Relaxed surfaces of Hf5Re3Hg3 (I4mm)

Miller indices refer to the conventional cell with roughly a = 3.3 Å, c = 38.7 Å. A slab's termination, or an adsorbate's site, needn't be the most stable one. Unless it was free, the lattice is the bulk crystal's, which may come from another functional.

A (001) slab (5 Hf, 3 Hg and 3 Re atoms), relaxed in r2SCAN with the first 5 atoms held:
11
Lattice="3.3087 0 0 0 3.3087 0 0 0 32.3617" pbc="T T F"
Hf 1.654 1.654 12.649
Re 0 0 14.308
Hf 1.654 1.654 15.808
Hg 0 0 17.741
Hf 1.654 1.654 19.723
Hg 0 0 7.475
Hf 1.654 1.654 9.477
Re 0 0 10.965
Re 0 0 21.285
Hf 1.654 1.654 22.866
Hg 0 0 24.863
